Relaxed crystal structures

RbNa2O(OH) (I4mm), relaxed in r2SCAN:
{"group": "I4mm", "cell": {"a": 4.01, "c": 10.553}, "sites": [["Rb", "2a", 0, 0, 0], ["Na", "4b", 0, 0.5, 0.2421], ["O", "2a", 0, 0, 0.3608], ["O", "2a", 0, 0, 0.6363], ["H", "2a", 0, 0, 0.4552]]}

RbOH (Cmc21), relaxed in r2SCAN:
{"group": "Cmc2_1", "cell": {"a": 4.13, "b": 10.877, "c": 4.233}, "sites": [["Rb", "4a", 0, 0.1379, 0.25], ["O", "4a", 0, 0.3997, 0.2273], ["H", "4a", 0, 0.4658, 0.3827]]}

H2O (I41md), relaxed in r2SCAN:
{"group": "I4_1md", "cell": {"a": 4.39, "c": 6.271}, "sites": [["O", "4a", 0, 0, 0], ["H", "8b", 0, 0.1806, 0.0947]]}

NaOH (R3m), relaxed in r2SCAN:
{"group": "R3m", "cell": {"a": 4.023, "c": 7.308}, "sites": [["Na", "3a", 0, 0, 0], ["O", "3a", 0, 0, 0.3112], ["H", "3a", 0, 0, 0.4434]]}

NaOH (Cmcm), relaxed in PBE0:
{"group": "Cmcm", "cell": {"a": 3.391, "b": 11.547, "c": 3.379}, "sites": [["Na", "4c", 0, 0.1644, 0.25], ["O", "4c", 0, 0.3642, 0.25], ["H", "4c", 0, 0.4471, 0.25]]}

NaOH (R3m), relaxed in PBE0:
{"group": "R3m", "cell": {"a": 4.022, "c": 7.514}, "sites": [["Na", "3a", 0, 0, 0], ["O", "3a", 0, 0, 0.3028], ["H", "3a", 0, 0, 0.4306]]}

RbOH·H2O (Cm), relaxed in r2SCAN:
{"group": "Cm", "cell": {"a": 7.449, "b": 4.276, "c": 4.397, "beta": 87.69}, "sites": [["Rb", "2a", 0, 0, 0], ["O", "2a", 0.3037, 0, 0.3686], ["O", "2a", 0.6632, 0, 0.6172], ["H", "2a", 0.4208, 0, 0.4591], ["H", "4b", 0.7196, 0.1917, 0.5134]]}

NaOH (R3m), relaxed in r2SCAN:
{"group": "R3m", "cell": {"a": 3.725, "c": 7.455}, "sites": [["Na", "3a", 0, 0, 0], ["O", "3a", 0, 0, 0.4728], ["H", "3a", 0, 0, 0.602]]}

Na2H(OH) (R3m), relaxed in r2SCAN:
{"group": "R3m", "cell": {"a": 3.932, "c": 16.3}, "sites": [["Na", "3a", 0, 0, 0], ["Na", "3a", 0, 0, 0.4835], ["O", "3a", 0, 0, 0.1365], ["H", "3a", 0, 0, 0.1958], ["H", "3a", 0, 0, 0.6286]]}

NaOH (Pmn21), relaxed in r2SCAN:
{"group": "Pmn2_1", "cell": {"a": 4.103, "b": 3.404, "c": 4.99}, "sites": [["Na", "2a", 0, 0.8456, 0], ["O", "2a", 0, 0.3156, 0.3101], ["H", "2a", 0, 0.525, 0.4407]]}
